Relaxed structures: amorphous SiO2/HfO2 with an oxide layer of 75% Tm and 25% Pa

Each slab has the added oxide between SiO2 below and HfO2 above. Learned potentials melted, quenched and relaxed it. DFT then relaxed only its middle, for up to 12 steps.

A slab (Hf24O110Pa2Si24Tm6), relaxed in r2SCAN:
166
Lattice="10.5 0 0 0 10.5 0 0 0 29" pbc="T T F"
O 1.109 0.936 5.147
O 3.78 10.468 5.068
O 6.567 9.819 5.327
O 9.047 0.356 5.357
O 8.426 7.992 5.485
Si 2.573 0.771 5.827
Si 8.095 9.594 5.859
Si 10.237 1.318 5.982
O 10.096 2.97 5.992
O 6.473 6.124 5.984
Si 5.128 10.182 5.992
O 3.135 2.263 6.166
O 8.878 5.301 6.231
Si 7.968 6.648 6.341
O 5.051 3.951 6.511
O 5.435 1.147 6.674
O 4.681 8.892 6.877
Si 4.541 2.48 6.962
Si 9.962 4.317 6.954
Si 5.628 5.337 7.134
O 0.673 5.413 7.233
O 2.347 10.496 7.263
O 10.433 0.871 7.536
O 8.275 9.634 7.472
O 4.578 6.407 7.742
O 2.32 7.533 7.652
O 7.896 7.128 7.91
Si 3.906 7.888 7.891
Si 0.96 6.769 8.127
O 10.276 7.886 8.115
O 6.603 4.826 8.333
Si 1.273 0.52 8.367
O 9.624 3.639 8.401
Si 8.754 8.41 8.424
O 4.354 2.448 8.569
O 4.194 8.408 9.383
O 0.917 9.771 9.379
O 6.223 0.329 9.465
O 1.969 1.542 9.504
O 7.073 2.626 9.495
O 1.056 6.076 9.533
Si 5.58 1.838 9.596
Si 8.561 3.366 9.655
Si 6.543 5.258 9.919
O 8.273 8.977 9.867
O 6.216 6.823 10.07
O 8.122 4.869 10.318
Si 5.114 7.879 10.622
Si 7.132 9.979 10.562
O 4.498 1.718 10.848
Si 2.888 1.348 10.919
O 9.39 2.779 10.9
Si 1.372 9.419 10.896
O 5.622 4.469 10.958
Si 1.445 6.181 11.057
O 2.754 10.216 11.194
O 1.614 7.848 11.278
O 5.992 9.06 11.289
O 2.516 5.081 11.369
O 7.838 0.394 11.665
O 4.136 7.262 11.72
O 0.067 6.04 11.903
O 0.159 9.777 11.916
Tm 9.632 1.163 12.304
O 2.313 2.018 12.276
Tm 4.272 5.142 12.413
Tm 8.998 4.776 12.474
O 8.222 6.982 12.868
Pa 0.145 7.809 13.446
O 9.588 2.991 13.5
O 2.099 6.547 13.608
O 5.495 6.584 13.64
Tm 3.752 8.096 13.732
Si 7.051 6.549 13.904
O 1.781 9.104 14.006
O 7.544 4.986 14.226
Tm 2.945 2.233 14.319
O 5.093 1.808 14.419
O 3.479 4.318 14.367
O 10.168 5.698 14.474
O 9.545 9.082 14.648
O 4.835 9.66 14.558
Si 5.73 0.422 14.748
O 0.121 1.123 14.845
Si 10.25 2.693 14.954
O 1.204 3.425 15.142
O 7.201 0.101 15.225
Pa 2.026 5.508 15.402
O 7.382 7.215 15.393
O 3.555 7.108 15.721
O 0.789 7.469 15.827
Hf 8.742 5.47 15.87
Tm 1.106 9.938 15.875
O 9.202 3.359 16.023
O 2.833 0.846 16.192
Hf 8.202 9.056 16.164
O 9.907 9.676 17.234
O 10.351 5.254 17.34
O 8.752 7.27 17.314
O 3.065 3.085 17.499
Si 3.411 1.46 17.59
O 7.683 4.865 17.613
Hf 3.738 7.556 17.711
O 1.962 8.779 17.73
O 2.315 5.976 17.799
Hf 0.301 7.211 17.776
O 5.651 8.29 17.789
O 5.005 1.42 17.863
O 7.525 9.892 17.891
O 10.461 1.975 18.01
Hf 9.274 3.637 18.184
Hf 6.793 6.602 18.166
O 4.911 5.888 18.255
O 7.856 2.228 18.549
Hf 9.079 0.495 18.665
Hf 3.542 4.449 18.83
O 2.527 0.824 18.872
Hf 6.104 1.886 19.55
Hf 6.468 9.304 19.603
Hf 1.152 2.222 19.708
O 0.398 7.813 19.66
O 3.468 8.037 19.686
O 7.188 7.428 19.816
Hf 1.855 9.188 19.762
O 5.062 3.563 19.897
O 0.115 0.29 20.047
O 10.086 3.605 20.002
O 5.075 0.204 20.135
O 2.299 3.754 20.082
O 7.72 0.275 20.157
O 1.018 2.059 21.744
O 1.021 5.555 21.742
O 1.02 9.057 21.744
O 6.274 9.056 21.749
O 6.271 2.06 21.75
O 6.27 5.561 21.751
O 3.745 2.062 21.946
O 8.991 2.061 21.938
O 3.744 5.563 21.945
O 8.993 5.563 21.937
O 3.743 9.064 21.946
O 8.995 9.06 21.938
Hf 4.859 0.312 22.238
Hf 10.108 0.312 22.226
Hf 4.859 3.814 22.235
Hf 10.108 3.811 22.224
Hf 4.857 7.314 22.236
Hf 10.109 7.311 22.225
Hf 2.272 2.061 23.331
Hf 7.525 2.059 23.332
Hf 2.271 5.559 23.331
Hf 7.527 5.561 23.332
Hf 2.27 9.06 23.332
Hf 7.527 9.058 23.332
O 0.979 0.311 23.699
O 6.233 0.31 23.707
O 0.978 3.812 23.698
O 6.232 3.814 23.707
O 0.978 7.311 23.699
O 6.231 7.316 23.706
O 3.419 0.312 23.761
O 8.674 0.31 23.754
O 3.42 3.812 23.758
O 8.672 3.811 23.751
O 3.417 7.312 23.759
O 8.675 7.31 23.755

A slab (Hf24O110Pa2Si24Tm6), relaxed in r2SCAN:
166
Lattice="10.5 0 0 0 10.5 0 0 0 29" pbc="T T F"
O 0.8 4.905 5.176
O 2.121 7.28 5.159
O 0.813 2.128 5.521
O 10.127 7.461 5.53
O 3.674 9.359 5.465
O 4.831 1.484 5.569
O 3.021 3.514 5.636
Si 0.868 6.426 5.743
O 6.137 9.443 5.8
Si 1.425 3.586 5.924
O 0.05 10.174 5.934
Si 4.831 10.38 6.043
Si 3.241 7.932 6.131
Si 4.372 2.923 6.325
O 5.405 4.219 6.309
O 4.287 6.705 6.316
Si 9.913 8.779 6.484
O 6.742 6.724 6.552
Si 0.687 0.964 6.671
O 8.355 8.876 6.714
Si 6.857 8.357 6.796
Si 5.452 5.758 6.923
O 2.126 0.716 7.413
O 1.055 6.288 7.362
O 1.073 3.748 7.499
O 2.691 8.242 7.649
O 4.603 10.493 7.636
O 10.264 1.556 7.894
O 4.023 2.496 7.868
O 0.096 8.623 7.946
Si 3.498 0.993 8.266
Si 1.317 7.613 8.252
O 6.269 8.581 8.282
O 5.309 5.519 8.529
Si 0.381 2.865 8.654
Si 5.968 7.12 9.164
O 9.632 3.711 9.283
O 7.414 6.553 9.602
O 1.423 7.11 9.779
O 3.571 0.895 9.874
O 1.246 2.376 9.891
O 5.254 7.753 10.489
Si 9.616 4.004 10.864
O 9.734 9.822 10.931
Si 1.414 6.224 11.139
Si 7.882 6.201 11.108
Tm 0.511 0.939 11.239
O 0.284 5.055 11.239
Si 3.759 1.571 11.347
O 8.218 4.661 11.275
O 9.14 7.198 11.341
O 2.773 5.411 11.388
O 3.968 3.165 11.507
O 9.551 2.566 11.685
Si 9.005 8.741 11.812
Si 6.003 7.957 11.94
O 7.355 9.005 11.977
O 5.013 0.903 12.143
O 2.423 1.163 12.162
O 6.725 6.53 12.182
O 1.353 7.347 12.305
Si 3.377 4.352 12.458
O 5.053 8.605 13.038
O 4.534 5.208 13.219
O 7.846 1.032 13.325
Si 9.088 2.086 13.268
O 9.874 8.695 13.273
O 10.433 1.155 13.485
Si 0.997 8.267 13.549
O 2.4 3.755 13.638
Pa 5.92 0.014 13.802
O 1.758 9.633 13.849
Tm 2.002 1.205 14.249
O 8.918 3.367 14.158
Si 5.11 5.368 14.722
O 1.367 7.5 14.945
O 7.105 9.317 14.927
O 6.149 6.513 15.017
O 5.711 3.886 15.069
O 4.151 10.197 15.216
Pa 9.186 9.687 15.392
O 3.428 2.188 15.574
O 9.151 7.603 15.591
O 3.796 5.617 15.734
O 6.113 1.326 15.826
Hf 2.312 3.934 15.757
O 0.654 5.051 15.847
Tm 3.38 8.296 15.864
O 0.93 2.326 16.094
O 8.897 1.053 16.167
Si 6.107 2.91 16.246
Tm 9.518 3.553 16.162
Hf 0.272 6.887 16.596
Tm 7.218 7.051 16.753
O 0.132 9.318 16.913
Hf 4.11 0.899 17.013
O 7.495 3.113 16.998
O 9.004 5.665 17.105
O 7.987 9.265 17.346
O 5.117 7.814 17.381
O 2.743 9.829 17.447
O 2.338 7.268 17.531
O 5.116 2.758 17.57
Hf 7.431 0.783 17.715
O 2.564 4.49 17.712
Tm 0.926 0.713 17.903
O 5.92 5.311 17.92
O 5.632 10.416 17.997
Hf 4.025 5.952 18.061
O 2.805 1.786 18.326
O 9.65 3.562 18.347
O 9.305 0.571 18.668
O 10.453 7.251 18.666
O 7.874 7.281 19.031
Hf 9.306 5.569 19.064
Hf 9.208 8.917 19.078
Hf 6.029 3.711 19.194
Hf 2.457 8.595 19.222
Hf 5.684 8.747 19.248
O 7.228 2.01 19.358
Hf 2.147 3.396 19.369
O 4.022 7.238 19.608
O 0.727 1.971 19.734
Hf 9.261 2.308 19.734
O 4.105 4.412 19.736
O 0.731 9.643 19.691
O 4.017 9.767 19.841
O 7.44 9.776 19.844
O 7.692 4.622 19.891
O 0.649 4.831 19.88
O 2.338 3.406 21.451
O 5.835 3.408 21.453
O 9.337 3.403 21.455
O 2.337 8.655 21.467
O 5.836 8.656 21.467
O 9.336 8.652 21.466
O 2.338 0.681 21.654
O 5.84 0.681 21.657
O 9.338 0.675 21.659
O 2.337 5.933 21.652
O 5.842 5.933 21.657
O 9.339 5.931 21.653
Hf 0.588 4.818 21.937
Hf 4.088 4.821 21.937
Hf 7.59 4.818 21.94
Hf 0.589 10.066 21.95
Hf 4.088 10.068 21.95
Hf 7.587 10.066 21.952
Hf 2.339 2.157 23.036
Hf 5.839 2.156 23.038
Hf 9.339 2.152 23.039
Hf 2.338 7.399 23.046
Hf 5.84 7.402 23.048
Hf 9.34 7.399 23.046
O 0.591 3.447 23.408
O 4.085 3.449 23.408
O 7.584 3.445 23.41
O 0.589 8.694 23.422
O 4.087 8.694 23.422
O 7.584 8.693 23.424
O 0.589 1.008 23.469
O 4.089 1.01 23.467
O 7.589 1.007 23.472
O 0.588 6.253 23.468
O 4.088 6.254 23.466
O 7.594 6.252 23.471

A slab (Hf24O110Pa2Si24Tm6), relaxed in r2SCAN:
166
Lattice="10.5 0 0 0 10.5 0 0 0 29" pbc="T T F"
O 8.537 1.519 5.124
O 7.318 6.586 5.226
O 7.627 9.33 5.16
O 8.149 4.062 5.399
O 9.685 7.836 5.356
O 0.241 3.421 5.466
O 1.026 5.926 5.63
Si 9.214 2.897 5.783
O 5.529 4.662 5.771
Si 8.112 7.9 5.79
Si 7.677 0.293 5.854
O 2.837 4.144 6.018
Si 7.079 5.138 5.96
Si 0.442 7.311 6.208
O 6.146 0.677 6.288
Si 1.261 4.443 6.268
O 1.574 8.473 6.474
Si 4.309 4.074 6.696
O 4.557 2.524 7.008
O 8.451 0.153 7.272
O 9.367 2.627 7.381
O 7.882 7.853 7.411
Si 5.653 1.527 7.607
O 7.405 5.312 7.552
O 10.353 6.924 7.659
O 3.285 7.091 7.772
O 0.984 4.418 7.887
Si 2.449 8.462 7.858
Si 8.473 1.536 8.141
O 4.376 4.827 8.131
O 7.002 2.208 8.21
O 3.362 9.729 8.206
Si 7.291 6.694 8.4
O 5.745 7.101 8.548
O 2.295 1.906 8.709
Si 4.351 6.326 8.707
O 4.893 0.975 8.905
Si 3.318 0.636 9.09
Si 1.428 3.29 9.114
Si 0.137 7.563 9.144
O 1.426 8.527 9.08
O 8.95 0.857 9.55
O 8.007 6.403 9.773
O 9.579 8.622 9.766
O 7.063 9.395 9.758
O 0.223 2.855 10.099
O 2.362 4.215 10.092
O 0.757 6.364 10.068
Si 8.613 9.865 10.084
O 3.643 6.391 10.192
Si 2.184 5.744 10.562
O 3.137 0.328 10.668
Si 6.668 9.269 11.359
Si 0.022 2.301 11.661
O 8.213 9.889 11.733
O 5.515 10.319 11.738
Tm 7.536 6.143 11.775
O 0.255 0.733 11.875
O 6.408 7.839 11.976
Si 3.922 10.311 11.981
O 8.978 2.503 12.214
O 1.946 5.886 12.191
O 9.572 5.909 12.22
O 3.328 8.904 12.558
O 0.857 3.276 12.735
Si 0.457 6.484 12.774
O 0.582 8.056 13.009
O 3.707 0.829 13.242
Tm 9.268 0.43 13.447
O 7.184 4.803 13.419
Tm 9.23 4.048 13.705
Tm 2.354 4.355 13.992
O 0.508 5.632 14.17
Pa 2.054 9.056 14.287
O 0.77 0.132 14.415
Si 3.915 1.266 14.775
O 9.571 2.163 14.846
O 8.342 9.475 14.795
O 2.9 2.491 14.944
O 5.462 1.645 15.077
O 4.038 4.938 15.227
Tm 6.151 5.319 15.19
O 6.848 7.255 15.338
O 1.765 7.481 15.503
O 3.325 0.098 15.766
O 9.143 4.75 15.813
Si 7.91 8.352 15.84
Pa 0.776 1.857 15.969
O 1.351 4.168 15.992
Hf 0.337 6.053 16.198
Si 6.271 2.017 16.449
O 6.758 3.578 16.416
O 9.311 7.489 16.355
O 7.539 1.099 16.723
O 10.489 0.305 16.956
Tm 3.171 4.259 17.25
O 7.422 8.771 17.42
Hf 8.586 4.056 17.604
O 5.114 1.877 17.662
O 2.29 2.063 17.664
O 1.924 6.102 17.67
O 10.099 2.58 17.858
O 4.563 5.883 17.944
O 2.13 9.209 17.93
O 4.65 9.149 17.965
O 9.971 5.634 18.074
Hf 3.398 0.338 18.16
Hf 8.868 0.646 18.203
O 7.423 5.576 18.238
Hf 3.32 7.54 18.34
Hf 8.712 7.386 18.453
O 9.598 9.217 18.614
O 7.745 2.702 18.875
O 2.152 4.053 19.346
Hf 6.097 9.181 19.38
O 7.239 0.288 19.47
Hf 0.95 2.381 19.512
Hf 5.873 5.815 19.478
Hf 6.053 2.083 19.575
Hf 0.9 5.657 19.585
Hf 0.843 9.313 19.56
O 2.055 0.534 19.678
O 2.023 7.498 19.841
O 7.183 7.538 19.768
O 4.705 0.455 19.89
O 5.172 3.935 19.915
O 10.059 0.733 19.96
O 10.024 7.309 20.04
O 4.679 7.49 19.965
O 10.167 3.988 20.079
O 5.97 2.231 21.638
O 5.968 5.735 21.64
O 5.968 9.242 21.636
O 0.723 2.226 21.659
O 0.721 5.731 21.661
O 0.723 9.233 21.66
O 3.441 2.233 21.842
O 8.695 2.228 21.846
O 3.439 5.735 21.838
O 8.696 5.732 21.849
O 3.439 9.234 21.84
O 8.695 9.231 21.844
Hf 4.558 0.484 22.121
Hf 9.813 0.48 22.141
Hf 4.557 3.984 22.121
Hf 9.81 3.979 22.143
Hf 4.556 7.486 22.119
Hf 9.811 7.482 22.143
Hf 1.977 2.23 23.24
Hf 7.218 2.229 23.227
Hf 1.978 5.732 23.241
Hf 7.219 5.732 23.227
Hf 1.978 9.232 23.241
Hf 7.219 9.233 23.225
O 0.682 0.484 23.618
O 5.926 0.488 23.597
O 0.681 3.981 23.617
O 5.925 3.986 23.595
O 0.682 7.483 23.618
O 5.926 7.491 23.59
O 3.127 0.481 23.658
O 8.368 0.479 23.659
O 3.125 3.984 23.656
O 8.365 3.979 23.659
O 3.126 7.482 23.657
O 8.366 7.483 23.66

A slab (Hf24O110Pa2Si24Tm6), relaxed in r2SCAN:
166
Lattice="10.5 0 0 0 10.5 0 0 0 29" pbc="T T F"
O 0.289 7.352 5.197
O 8.168 8.371 5.196
O 5.524 9.154 5.327
O 7.539 0.433 5.356
O 8.546 5.795 5.405
O 2.95 8.216 5.402
O 7.878 3.098 5.731
Si 9.219 7.242 5.73
Si 7.068 9.426 5.798
O 3.415 0.221 6.058
O 9.895 1.526 6.125
O 10.325 4.081 6.103
Si 1.636 7.568 6.124
Si 4.06 9.236 6.057
Si 8.265 1.59 6.233
Si 8.732 4.411 6.224
O 1.94 2.366 6.251
Si 0.412 2.685 6.667
O 2.099 6.208 6.897
Si 2.875 1.327 7.102
O 9.375 7.399 7.348
O 1.203 8.597 7.314
O 7.112 9.356 7.43
O 4.313 8.902 7.608
O 4.19 2.051 7.748
O 7.849 1.303 7.812
O 8.316 4.594 7.768
Si 10.303 8.498 8.111
O 9.588 9.929 8.061
O 1.874 0.763 8.292
O 0.317 2.795 8.296
O 5.764 4.244 8.297
O 3.12 4.274 8.322
Si 2.657 5.803 8.371
Si 8.041 10.284 8.397
Si 4.426 3.384 8.65
O 3.954 6.67 8.827
Si 7.22 4.579 8.938
Si 4.133 8.245 9.052
Si 1.006 1.749 9.31
O 1.491 5.936 9.476
O 7.133 6.075 9.599
O 0.011 8.097 9.661
O 2.809 8.788 9.834
O 7.699 10.132 9.939
O 7.742 3.614 10.131
O 5.328 8.559 10.106
O 4.464 2.977 10.215
O 0.022 0.883 10.265
O 1.885 2.612 10.373
Si 0.426 6.703 10.394
O 9.574 5.842 10.534
O 3.465 0.625 10.814
Si 8.065 6.309 10.899
Si 3.303 2.234 11.08
Si 2.801 9.71 11.153
O 8.084 7.852 11.327
Si 7.915 9.452 11.377
Si 5.34 8.521 11.732
Si 0.107 0.285 11.785
Si 7.845 3.687 11.774
O 1.349 9.722 11.812
O 0.989 6.955 11.885
O 7.572 5.331 12.119
O 9.181 10.088 12.111
O 6.493 9.621 12.192
O 9.339 3.419 12.345
O 5.472 7.051 12.313
O 3.842 9.036 12.271
O 6.714 2.785 12.38
O 3.348 2.542 12.63
O 0.471 1.295 12.951
O 1.526 4.848 13.427
Si 0.909 6.404 13.412
Hf 0.39 3.158 13.542
Tm 5.201 2.47 13.731
O 4.9 4.654 13.864
O 9.924 6.328 14.04
Pa 6.058 6.266 14.278
O 1.949 7.161 14.37
O 5.742 8.43 14.547
Tm 3.565 8.609 14.523
O 4.498 0.372 14.684
O 6.944 1.602 14.819
Tm 3.061 4.883 15.093
Hf 6.623 10.17 15.088
O 1.674 2.547 15.173
O 9.907 3.745 15.217
O 7.464 4.834 15.18
O 8.364 9.26 15.168
O 4.271 6.626 15.349
O 4.23 3.018 15.762
Hf 9.165 5.832 15.836
O 2.346 9.741 15.839
Hf 3.058 1.139 15.969
Tm 7.972 2.849 16.087
O 7.459 6.859 16.735
O 10.055 7.412 16.717
Hf 0.558 3.102 16.908
O 6.794 10.073 17.042
O 9.487 1.779 17.11
O 2.012 4.638 17.077
Hf 8.481 8.71 17.073
Tm 1.245 8.664 17.3
O 9.609 4.734 17.475
O 4.269 1.155 17.649
O 1.737 1.579 17.559
Hf 4.919 3.14 17.649
O 6.799 2.947 17.812
O 4.815 5.187 17.756
O 9.983 9.748 17.979
O 2.439 7.202 18.427
Pa 6.308 6.617 18.824
O 5.035 8.348 18.787
O 2.409 9.694 18.753
Hf 2.845 5.221 18.871
O 7.528 8.295 18.946
Hf 9.762 0.993 19.026
O 0.016 2.969 19.094
O 3.475 3.249 19.149
Tm 6.231 10.218 19.083
Hf 2.772 1.249 19.333
Hf 9.77 4.701 19.484
O 7.92 5.506 19.833
Hf 3.331 8.359 19.793
O 8.033 0.564 19.852
O 1.019 5.479 19.88
O 4.36 0.162 20.043
O 0.958 0.674 20.025
O 4.345 6.144 19.987
O 2.719 1.888 21.586
O 6.215 1.885 21.584
O 9.718 1.882 21.584
O 2.711 7.136 21.58
O 6.218 7.133 21.582
O 9.72 7.133 21.582
O 2.716 4.609 21.775
O 6.218 4.608 21.776
O 9.718 4.605 21.771
O 2.718 9.861 21.777
O 6.217 9.858 21.774
O 9.718 9.857 21.773
Hf 0.968 0.477 22.067
Hf 4.468 0.478 22.068
Hf 7.968 0.475 22.067
Hf 0.966 5.727 22.064
Hf 4.467 5.725 22.064
Hf 7.969 5.724 22.064
Hf 2.717 3.142 23.169
Hf 6.217 3.14 23.167
Hf 9.717 3.141 23.166
Hf 2.716 8.39 23.165
Hf 6.217 8.39 23.164
Hf 9.718 8.389 23.165
O 0.968 1.85 23.54
O 7.967 1.849 23.536
O 4.468 1.85 23.541
O 0.967 7.099 23.538
O 4.463 7.1 23.531
O 7.969 7.099 23.534
O 0.965 4.292 23.593
O 4.467 4.292 23.593
O 7.969 4.291 23.594
O 0.966 9.541 23.594
O 4.468 9.54 23.594
O 7.966 9.54 23.593

A slab (Hf24O110Pa2Si24Tm6), relaxed in r2SCAN:
166
Lattice="10.5 0 0 0 10.5 0 0 0 29" pbc="T T F"
O 8.62 4.161 5.081
O 0.747 5.16 5.239
O 5.714 4.137 5.273
O 2.702 7.331 5.366
O 5.277 7.773 5.553
O 3.892 2.138 5.701
O 7.341 6.293 5.69
Si 7.195 4.681 5.751
Si 10.064 4.243 5.9
O 3.81 9.864 5.878
O 3.202 4.806 5.989
Si 2.022 5.938 5.955
Si 4.367 3.67 6.123
Si 3.845 8.242 6.12
O 0.061 2.708 6.25
O 7.486 8.92 6.339
Si 6.628 7.547 6.406
O 9.301 0.423 6.519
Si 3.911 0.792 6.659
Si 8.727 9.537 7.17
O 7.202 4.192 7.289
O 1.394 6.51 7.338
O 9.757 8.275 7.252
Si 9.943 1.676 7.374
O 9.688 4.899 7.352
O 2.667 0.768 7.669
O 5.21 1.019 7.655
O 4.679 3.568 7.713
O 3.847 7.892 7.724
O 6.277 7.185 7.973
Si 0.535 7.675 8.059
Si 8.517 4.153 8.209
O 8.979 2.593 8.325
O 1.433 8.998 8.302
O 0.371 0.977 8.505
Si 5.148 2.332 8.641
O 8.257 10.079 8.62
Si 1.675 0.043 8.706
Si 4.896 7.31 8.831
O 4.326 5.91 9.394
O 6.493 2.673 9.452
O 0.358 7.011 9.499
O 8.338 4.967 9.687
O 8.46 7.79 9.689
O 4.074 1.961 9.812
O 5.134 8.227 10.125
Si 8.155 9.345 10.084
O 2.047 10.44 10.279
Si 8.555 6.429 10.528
Si 3.811 5.637 10.921
O 9.324 10.066 10.91
O 2.225 5.992 11.014
Si 0.87 6.88 11.046
Tm 7.459 3.278 11.13
O 9.264 2.269 11.173
O 6.952 9.28 11.212
Si 3.974 2.495 11.333
O 4.164 4.115 11.255
O 9.864 6.271 11.489
O 7.193 6.577 11.463
Si 5.885 7.784 11.544
O 1.151 8.349 11.679
Si 1.672 9.896 11.764
Si 9.503 0.866 11.867
O 2.516 2.299 11.924
O 4.727 6.541 11.922
O 5.174 1.833 12.331
O 0.512 0.474 12.404
O 6.342 4.037 12.787
O 2.743 10.204 12.902
O 8.489 0.914 13.144
O 5.863 8.248 13.139
Tm 6.376 10.477 13.319
O 0.981 5.741 13.437
O 8.892 4.507 13.45
Hf 2.038 1.56 13.69
Tm 7.06 5.822 13.654
O 8.92 6.945 13.947
Si 9.97 5.655 13.962
Hf 5.437 3.05 14.236
O 0.525 2.728 14.313
O 3.426 3.07 14.375
Tm 8.895 2.629 14.646
O 6.72 1.645 14.752
Tm 1.936 4.588 14.981
O 7.398 9.507 15.031
O 4.848 10.285 14.983
Tm 4.865 8.111 15.136
O 6.734 4.29 15.285
O 0.008 8.45 15.363
O 2.82 8.56 15.414
O 10.265 5.302 15.568
O 6.724 6.854 15.583
O 2.184 1.049 15.682
O 3.628 5.808 15.709
Hf 8.549 8.039 15.655
Si 1.401 8.309 16.102
O 8.584 1.756 16.665
Pa 7.013 0.382 16.783
Pa 3.446 0.12 16.871
O 5.198 1.475 17.09
Hf 6.875 5.223 17.088
O 1.365 6.961 17.059
O 5.204 9.147 17.197
O 5.114 4.04 17.299
O 1.72 4.298 17.316
O 1.535 9.414 17.342
O 8.56 9.402 17.27
O 8.678 4.234 17.387
O 8.573 6.798 17.406
Hf 3.622 5.415 17.662
Hf 10.341 5.473 17.658
O 5.526 6.453 18.016
O 3.188 1.664 18.523
O 0.013 1.77 18.663
Hf 8.742 2.693 18.716
O 7.032 1.517 18.789
Hf 5.218 2.739 18.816
Hf 1.611 2.859 18.887
O 3.241 6.935 18.936
Hf 8.829 8.274 18.935
Hf 1.573 8.147 18.951
Hf 5.026 8.144 18.956
O 10.428 6.891 19.126
O 6.841 4.094 19.235
O 10.419 4.217 19.323
O 3.413 9.422 19.3
O 3.479 4.101 19.358
O 6.901 8.989 19.365
O 10.397 9.392 19.434
O 1.654 2.937 21.003
O 5.152 2.942 21
O 8.661 2.937 21.002
O 1.657 8.186 21.011
O 5.156 8.191 21.008
O 8.665 8.185 21.011
O 1.652 0.214 21.206
O 5.154 0.216 21.2
O 8.657 0.212 21.204
O 1.655 5.465 21.203
O 5.157 5.468 21.196
O 8.657 5.465 21.2
Hf 3.406 4.354 21.484
Hf 6.905 4.355 21.483
Hf 10.406 4.352 21.488
Hf 3.403 9.602 21.493
Hf 6.904 9.603 21.492
Hf 10.406 9.6 21.497
Hf 1.653 1.691 22.591
Hf 5.153 1.692 22.585
Hf 8.655 1.689 22.589
Hf 1.657 6.937 22.595
Hf 5.158 6.938 22.59
Hf 8.659 6.936 22.594
O 3.404 0.546 23.015
O 6.902 0.545 23.013
O 10.403 0.544 23.019
O 3.403 2.987 22.959
O 6.902 2.986 22.955
O 10.404 2.985 22.964
O 3.41 5.792 23.012
O 6.906 5.792 23.011
O 10.405 5.79 23.016
O 3.405 8.234 22.967
O 6.907 8.234 22.964
O 10.409 8.232 22.973
